Relaxed surfaces of Sr8Sb5Br (I-4)

Miller indices refer to the conventional cell with roughly a = 10.0 Å, c = 10.1 Å. A slab's termination, or an adsorbate's site, needn't be the most stable one. Unless it was free, the lattice is the bulk crystal's, which may come from another functional.

A (100) slab with H added as an adsorbate (4 Br, 1 H, 20 Sb and 32 Sr atoms), relaxed in RPBE with the first 36 atoms held:
57
Lattice="10.1576 0 0 0 20.4441 0 0 0 25.5576" pbc="T T F"
Br 2.45 11.405 5.272
Sb 0.281 0.021 6.475
Sr 1.141 3.013 7.143
Sr 1.35 13.591 7.083
Sr 3.65 9.469 7.232
Sr 3.287 19.601 7.226
Sb 2.51 6.432 7.875
Sb 2.589 16.404 7.944
Sr 9.635 17.621 7.893
Sr 9.539 6.984 8.395
Sr 5.728 5.869 8.466
Sr 5.81 16.114 8.468
Sb 6.683 9.039 8.8
Sb 8.666 14.061 8.782
Sb 8.596 3.984 8.904
Sb 6.452 19.246 8.922
Sr 9.411 0.731 9.62
Sr 9.411 10.953 9.62
Sr 5.794 2.015 9.77
Sr 5.794 12.237 9.77
Sb 2.549 1.197 10.184
Sb 2.549 11.419 10.184
Sr 1.908 4.38 10.783
Sr 3.32 8.207 10.814
Sr 1.908 14.602 10.783
Sr 3.32 18.429 10.814
Sb 5.079 5.111 11.529
Br 0 7.667 11.529
Sb 5.079 15.333 11.529
Br 0 17.889 11.529
Sr 6.837 8.207 12.244
Sr 6.837 18.429 12.244
Sr 8.249 4.38 12.275
Sr 8.249 14.602 12.275
Sb 7.608 1.197 12.874
Sb 7.608 11.419 12.874
Sr 4.345 1.952 13.221
Sr 0.803 11.043 13.295
Sr 4.329 12.291 13.261
Sr 0.799 0.733 13.485
Sb 1.511 3.963 14.182
Sb 3.491 9.047 14.234
Sb 3.628 19.23 14.2
Sb 1.454 14.135 14.282
Sr 4.419 5.835 14.602
Sr 4.346 16.088 14.592
Sr 0.603 7.048 14.658
Sr 0.517 17.466 15.02
Sb 7.553 16.451 15.137
H 9.243 19.873 15.12
Sb 7.636 6.383 15.212
Sr 8.88 3.134 15.837
Sr 6.514 9.473 15.815
Sr 6.701 19.596 15.823
Sr 8.725 13.534 15.928
Sb 9.808 20.402 16.739
Br 7.469 11.516 17.808

A (100) slab (4 Br, 20 Sb and 32 Sr atoms), relaxed in RPBE with the first 36 atoms held:
56
Lattice="10.1576 0 0 0 20.4441 0 0 0 25.5576" pbc="T T F"
Br 2.45 11.405 5.272
Sb 0.281 0.021 6.475
Sr 1.141 3.013 7.143
Sr 1.35 13.591 7.083
Sr 3.65 9.469 7.232
Sr 3.287 19.601 7.226
Sb 2.51 6.432 7.875
Sb 2.589 16.404 7.944
Sr 9.635 17.621 7.893
Sr 9.539 6.984 8.395
Sr 5.728 5.869 8.466
Sr 5.81 16.114 8.468
Sb 6.683 9.039 8.8
Sb 8.666 14.061 8.782
Sb 8.596 3.984 8.904
Sb 6.452 19.246 8.922
Sr 9.411 0.731 9.62
Sr 9.411 10.953 9.62
Sr 5.794 2.015 9.77
Sr 5.794 12.237 9.77
Sb 2.549 1.197 10.184
Sb 2.549 11.419 10.184
Sr 1.908 4.38 10.783
Sr 3.32 8.207 10.814
Sr 1.908 14.602 10.783
Sr 3.32 18.429 10.814
Sb 5.079 5.111 11.529
Br 0 7.667 11.529
Sb 5.079 15.333 11.529
Br 0 17.889 11.529
Sr 6.837 8.207 12.244
Sr 6.837 18.429 12.244
Sr 8.249 4.38 12.275
Sr 8.249 14.602 12.275
Sb 7.608 1.197 12.874
Sb 7.608 11.419 12.874
Sr 4.32 1.894 13.197
Sr 0.822 11.05 13.277
Sr 4.335 12.328 13.269
Sr 0.745 0.646 13.59
Sb 1.541 3.965 14.151
Sb 3.469 9.056 14.221
Sb 3.678 19.211 14.167
Sb 1.48 14.102 14.277
Sr 4.415 5.844 14.58
Sr 4.341 16.107 14.6
Sr 0.607 6.999 14.652
Sb 7.555 16.38 15.127
Sb 7.634 6.426 15.179
Sr 0.496 17.576 15.277
Sr 6.472 9.462 15.816
Sr 6.844 19.589 15.839
Sr 8.989 3.014 15.922
Sr 8.771 13.522 15.926
Sb 9.824 0.004 16.675
Br 7.608 11.422 17.788

A (100) slab with CO added as an adsorbate (4 Br, 1 C, 1 O, 20 Sb and 32 Sr atoms), relaxed in r2SCAN+rVV10 with the first 30 atoms held:
58
Lattice="9.9127 0 0 0 19.957 0 0 0 25.3127" pbc="T T F"
Sb 0.247 0.036 6.473
Br 4.392 12.19 6.508
Sr 1.139 2.968 7.105
Sr 1.574 13.258 7.181
Sr 3.234 19.188 7.204
Sr 3.744 9.351 7.296
Sb 2.474 6.344 7.773
Sb 2.497 16.107 7.933
Sr 9.335 17.182 7.862
Sr 9.314 6.861 8.343
Sr 5.653 15.631 8.329
Sr 5.613 5.676 8.368
Sb 8.566 13.737 8.748
Sb 6.551 8.763 8.815
Sb 8.436 3.9 8.882
Sb 6.29 18.75 8.863
Sr 9.161 0.676 9.58
Sr 9.161 10.654 9.58
Sr 5.665 1.992 9.694
Sr 5.665 11.971 9.694
Sb 2.483 1.171 10.109
Sb 2.483 11.149 10.109
Sr 1.826 4.313 10.655
Sr 3.244 7.986 10.697
Sr 1.826 14.292 10.655
Sr 3.244 17.965 10.697
Sb 4.956 4.989 11.406
Br 0 7.484 11.406
Sb 4.956 14.968 11.406
Br 0 17.462 11.406
Sr 6.745 7.931 12.096
Sr 8.125 14.376 12.057
Sr 6.731 17.984 12.068
Sr 8.059 4.303 12.215
Sb 7.53 11.095 12.692
Sb 7.394 1.218 12.773
Sr 4.181 1.911 13.057
Sr 0.854 10.775 13.155
Sr 4.329 12.035 13.295
Sr 0.732 0.686 13.388
Sb 1.426 3.964 13.941
Sb 3.462 8.8 13.961
Sb 1.395 13.861 14.02
Sb 3.573 18.748 13.977
Sr 4.263 5.694 14.437
Sr 0.549 7.067 14.525
Sr 4.281 15.643 14.49
Sb 7.431 16.08 14.847
Sb 7.418 6.237 15.039
Sr 0.562 17.124 14.964
C 9.279 10.294 15.28
Sr 6.327 9.332 15.564
Sr 8.399 13.091 15.554
Sr 6.598 19.134 15.604
Sr 8.738 3.065 15.751
Br 5.467 12.246 16.215
O 8.591 10.418 16.262
Sb 9.557 0.04 16.393

A (100) slab with CO added as an adsorbate (4 Br, 1 C, 1 O, 20 Sb and 32 Sr atoms), relaxed in r2SCAN+rVV10 with the first 30 atoms held:
58
Lattice="9.9127 0 0 0 19.957 0 0 0 25.3127" pbc="T T F"
Sb 0.247 0.036 6.473
Br 4.392 12.19 6.508
Sr 1.139 2.968 7.105
Sr 1.574 13.258 7.181
Sr 3.234 19.188 7.204
Sr 3.744 9.351 7.296
Sb 2.474 6.344 7.773
Sb 2.497 16.107 7.933
Sr 9.335 17.182 7.862
Sr 9.314 6.861 8.343
Sr 5.653 15.631 8.329
Sr 5.613 5.676 8.368
Sb 8.566 13.737 8.748
Sb 6.551 8.763 8.815
Sb 8.436 3.9 8.882
Sb 6.29 18.75 8.863
Sr 9.161 0.676 9.58
Sr 9.161 10.654 9.58
Sr 5.665 1.992 9.694
Sr 5.665 11.971 9.694
Sb 2.483 1.171 10.109
Sb 2.483 11.149 10.109
Sr 1.826 4.313 10.655
Sr 3.244 7.986 10.697
Sr 1.826 14.292 10.655
Sr 3.244 17.965 10.697
Sb 4.956 4.989 11.406
Br 0 7.484 11.406
Sb 4.956 14.968 11.406
Br 0 17.462 11.406
Sr 8.127 14.374 12.047
Sr 6.721 7.921 12.086
Sr 6.736 17.98 12.064
Sr 8.063 4.302 12.217
Sb 7.541 11.099 12.677
Sb 7.403 1.21 12.791
Sr 4.186 1.916 13.06
Sr 0.882 10.78 13.19
Sr 4.354 12.041 13.303
Sr 0.744 0.69 13.385
Sb 1.448 3.952 13.942
Sb 3.525 8.799 13.93
Sb 1.399 13.865 14.017
Sb 3.557 18.751 13.983
Sr 4.274 5.695 14.439
Sr 0.566 7.071 14.548
Sr 4.272 15.649 14.481
Sb 7.423 16.077 14.837
Sb 7.423 6.208 15.027
Sr 0.55 17.114 14.962
O 9.644 9.427 15.194
C 9.048 10.475 15.35
Sr 6.402 9.34 15.542
Sr 8.372 13.058 15.541
Sr 6.569 19.119 15.605
Sr 8.754 3.091 15.752
Br 5.463 12.209 16.246
Sb 9.527 0.042 16.374

A (100) slab with CO added as an adsorbate (4 Br, 1 C, 1 O, 20 Sb and 32 Sr atoms), relaxed in r2SCAN+rVV10 with the first 30 atoms held:
58
Lattice="9.9127 0 0 0 19.957 0 0 0 25.3127" pbc="T T F"
Sb 0.247 0.036 6.473
Br 4.392 12.19 6.508
Sr 1.139 2.968 7.105
Sr 1.574 13.258 7.181
Sr 3.234 19.188 7.204
Sr 3.744 9.351 7.296
Sb 2.474 6.344 7.773
Sb 2.497 16.107 7.933
Sr 9.335 17.182 7.862
Sr 9.314 6.861 8.343
Sr 5.653 15.631 8.329
Sr 5.613 5.676 8.368
Sb 8.566 13.737 8.748
Sb 6.551 8.763 8.815
Sb 8.436 3.9 8.882
Sb 6.29 18.75 8.863
Sr 9.161 0.676 9.58
Sr 9.161 10.654 9.58
Sr 5.665 1.992 9.694
Sr 5.665 11.971 9.694
Sb 2.483 1.171 10.109
Sb 2.483 11.149 10.109
Sr 1.826 4.313 10.655
Sr 3.244 7.986 10.697
Sr 1.826 14.292 10.655
Sr 3.244 17.965 10.697
Sb 4.956 4.989 11.406
Br 0 7.484 11.406
Sb 4.956 14.968 11.406
Br 0 17.462 11.406
Sr 8.114 14.406 12.04
Sr 6.756 7.926 12.087
Sr 6.719 18.014 12.065
Sr 8.07 4.305 12.226
Sb 7.375 1.233 12.718
Sb 7.563 11.093 12.804
Sr 4.159 1.888 13.031
Sr 0.897 10.801 13.106
Sr 4.365 12.071 13.346
Sr 0.689 0.678 13.397
Sb 1.408 3.906 13.915
Sb 3.414 8.758 13.987
Sb 3.577 18.761 13.973
Sb 1.408 13.835 14.076
Sr 0.629 6.912 14.45
Sr 4.343 5.525 14.482
Sr 4.272 15.698 14.479
Sb 7.413 16.154 14.841
Sb 7.474 6.324 15.045
Sr 0.561 17.168 14.999
C 5.667 2.44 15.178
Sr 6.215 9.293 15.523
Sr 8.367 13.266 15.54
Sr 6.602 19.291 15.603
Sr 8.785 3.051 15.887
O 6.272 2.342 16.185
Sb 9.607 0.034 16.404
Br 5.599 12.157 16.376

A (100) slab with CO added as an adsorbate (4 Br, 1 C, 1 O, 20 Sb and 32 Sr atoms), relaxed in r2SCAN+rVV10 with the first 30 atoms held:
58
Lattice="9.9127 0 0 0 19.957 0 0 0 25.3127" pbc="T T F"
Sb 0.247 0.036 6.473
Br 4.392 12.19 6.508
Sr 1.139 2.968 7.105
Sr 1.574 13.258 7.181
Sr 3.234 19.188 7.204
Sr 3.744 9.351 7.296
Sb 2.474 6.344 7.773
Sb 2.497 16.107 7.933
Sr 9.335 17.182 7.862
Sr 9.314 6.861 8.343
Sr 5.653 15.631 8.329
Sr 5.613 5.676 8.368
Sb 8.566 13.737 8.748
Sb 6.551 8.763 8.815
Sb 8.436 3.9 8.882
Sb 6.29 18.75 8.863
Sr 9.161 0.676 9.58
Sr 9.161 10.654 9.58
Sr 5.665 1.992 9.694
Sr 5.665 11.971 9.694
Sb 2.483 1.171 10.109
Sb 2.483 11.149 10.109
Sr 1.826 4.313 10.655
Sr 3.244 7.986 10.697
Sr 1.826 14.292 10.655
Sr 3.244 17.965 10.697
Sb 4.956 4.989 11.406
Br 0 7.484 11.406
Sb 4.956 14.968 11.406
Br 0 17.462 11.406
Sr 6.765 7.913 12.09
Sr 8.093 14.334 12.104
Sr 6.748 17.985 12.061
Sr 8.054 4.267 12.211
Sb 7.367 1.212 12.751
Sb 7.481 11.087 12.85
Sr 4.158 1.871 13.041
Sr 0.816 10.749 13.124
Sr 4.258 12.025 13.128
Sr 0.695 0.618 13.407
Sb 1.449 3.9 13.942
Sb 3.413 8.814 14.018
Sb 3.566 18.737 13.976
Sb 1.473 13.773 14.09
Sr 4.288 5.658 14.439
Sr 0.598 6.918 14.502
Sr 4.269 15.693 14.452
Sb 7.421 16.006 14.895
Sb 7.451 6.233 15.018
Sr 0.561 17.142 15.125
Sr 6.314 9.245 15.607
Sr 6.633 19.133 15.611
Sr 8.534 13.128 15.677
Sr 8.755 2.99 15.774
C 0.756 10.518 15.854
Sb 9.581 0.01 16.438
O 0.884 10.504 16.986
Br 6.956 11.391 17.514

A (100) slab with CO added as an adsorbate (4 Br, 1 C, 1 O, 20 Sb and 32 Sr atoms, net moment 2 μB), relaxed in HSE06+D4 with the first 30 atoms held:
58
Lattice="9.9127 0 0 0 19.957 0 0 0 25.3127" pbc="T T F"
Sb 0.247 0.036 6.473
Br 4.392 12.19 6.508
Sr 1.139 2.968 7.105
Sr 1.574 13.258 7.181
Sr 3.234 19.188 7.204
Sr 3.744 9.351 7.296
Sb 2.474 6.344 7.773
Sb 2.497 16.107 7.933
Sr 9.335 17.182 7.862
Sr 9.314 6.861 8.343
Sr 5.653 15.631 8.329
Sr 5.613 5.676 8.368
Sb 8.566 13.737 8.748
Sb 6.551 8.763 8.815
Sb 8.436 3.9 8.882
Sb 6.29 18.75 8.863
Sr 9.161 0.676 9.58
Sr 9.161 10.654 9.58
Sr 5.665 1.992 9.694
Sr 5.665 11.971 9.694
Sb 2.483 1.171 10.109
Sb 2.483 11.149 10.109
Sr 1.826 4.313 10.655
Sr 3.244 7.986 10.697
Sr 1.826 14.292 10.655
Sr 3.244 17.965 10.697
Sb 4.956 4.989 11.406
Br 0 7.484 11.406
Sb 4.956 14.968 11.406
Br 0 17.462 11.406
Sr 8.103 14.346 12.021
Sr 6.719 7.942 12.063
Sr 6.731 17.969 12.071
Sr 8.064 4.308 12.208
Sb 7.525 11.1 12.637
Sb 7.48 1.187 12.983
Sr 4.253 1.945 13.085
Sr 0.861 10.809 13.224
Sr 0.855 0.776 13.259
Sr 4.353 12.046 13.262
Sb 1.481 3.984 13.941
Sb 3.535 8.814 13.889
Sb 1.368 13.902 13.965
Sb 3.534 18.768 13.965
Sr 4.288 5.734 14.416
Sr 4.218 15.646 14.443
Sr 0.577 7.094 14.521
Sr 0.475 17.105 14.694
Sb 7.374 16.043 14.829
Sb 7.432 6.224 14.989
O 9.734 9.432 15.219
C 9.064 10.42 15.437
Sr 6.388 9.358 15.503
Sr 8.388 13.035 15.49
Sr 8.755 3.193 15.704
Sr 6.421 19.005 15.651
Sb 9.391 0.088 16.13
Br 5.468 12.207 16.22

A (100) slab with CO added as an adsorbate (4 Br, 1 C, 1 O, 20 Sb and 32 Sr atoms, net moment 2 μB), relaxed in HSE06+D4 with the first 30 atoms held:
58
Lattice="9.9127 0 0 0 19.957 0 0 0 25.3127" pbc="T T F"
Sb 0.247 0.036 6.473
Br 4.392 12.19 6.508
Sr 1.139 2.968 7.105
Sr 1.574 13.258 7.181
Sr 3.234 19.188 7.204
Sr 3.744 9.351 7.296
Sb 2.474 6.344 7.773
Sb 2.497 16.107 7.933
Sr 9.335 17.182 7.862
Sr 9.314 6.861 8.343
Sr 5.653 15.631 8.329
Sr 5.613 5.676 8.368
Sb 8.566 13.737 8.748
Sb 6.551 8.763 8.815
Sb 8.436 3.9 8.882
Sb 6.29 18.75 8.863
Sr 9.161 0.676 9.58
Sr 9.161 10.654 9.58
Sr 5.665 1.992 9.694
Sr 5.665 11.971 9.694
Sb 2.483 1.171 10.109
Sb 2.483 11.149 10.109
Sr 1.826 4.313 10.655
Sr 3.244 7.986 10.697
Sr 1.826 14.292 10.655
Sr 3.244 17.965 10.697
Sb 4.956 4.989 11.406
Br 0 7.484 11.406
Sb 4.956 14.968 11.406
Br 0 17.462 11.406
Sr 8.102 14.324 12.037
Sr 6.734 7.942 12.065
Sr 6.744 17.948 12.068
Sr 8.078 4.318 12.201
Sb 7.519 11.08 12.638
Sb 7.471 1.186 12.955
Sr 4.246 1.942 13.132
Sr 0.846 10.802 13.163
Sr 0.845 0.783 13.259
Sr 4.34 12.038 13.261
Sb 1.424 4.033 13.937
Sb 3.466 8.828 13.925
Sb 1.371 13.892 13.956
Sb 3.54 18.755 13.981
Sr 4.242 5.758 14.409
Sr 0.51 7.165 14.531
Sr 4.227 15.626 14.451
Sr 0.482 17.093 14.692
Sb 7.391 15.994 14.848
Sb 7.396 6.232 14.999
C 9.345 10.207 15.31
Sr 6.345 9.339 15.523
Sr 8.448 12.966 15.503
Sr 8.724 3.191 15.703
Sr 6.448 18.943 15.677
Sb 9.396 0.089 16.134
Br 5.471 12.22 16.186
O 8.606 10.344 16.262
